Relaxed surfaces of TbNiGe (Pnma)

Miller indices refer to the conventional cell with roughly a = 6.9 Å, b = 4.2 Å, c = 7.2 Å. A slab's termination, or an adsorbate's site, needn't be the most stable one. Unless it was free, the lattice is the bulk crystal's, which may come from another functional.

A (101) slab (12 Ge, 12 Ni and 12 Tb atoms), relaxed in r2SCAN:
36
Lattice="4.2191 0 0 0 10.0343 0 0 0 28.4341" pbc="T T F"
Tb 1.055 4.129 7.775
Tb 3.164 9.111 7.761
Ge 3.164 2.083 7.888
Ni 1.055 7.22 8.386
Ge 3.164 6.149 8.525
Ni 1.055 1.248 8.607
Ni 3.164 3.959 9.734
Ge 1.055 9.111 9.789
Ni 3.164 8.025 10.437
Ge 1.055 3.041 10.566
Tb 3.164 0.986 10.712
Tb 1.055 6.056 10.77
Tb 3.164 3.859 12.686
Ge 3.164 6.92 12.738
Ni 1.055 1.887 12.819
Tb 1.055 8.96 12.837
Ni 1.055 6.054 13.641
Ge 3.164 0.988 13.707
Ge 1.055 3.834 14.727
Ni 3.164 8.801 14.793
Ni 3.164 2.934 15.615
Tb 3.164 5.896 15.598
Tb 1.055 0.962 15.748
Ge 1.055 7.935 15.696
Tb 1.055 3.836 17.722
Tb 3.164 8.8 17.664
Ge 3.164 1.78 17.869
Ni 1.055 6.831 17.998
Ge 3.164 5.745 18.645
Ni 1.055 0.863 18.7
Ni 3.164 3.573 19.827
Ge 1.055 8.707 19.909
Ni 3.164 7.636 20.048
Ge 1.055 2.738 20.546
Tb 3.164 0.692 20.659
Tb 1.055 5.745 20.674
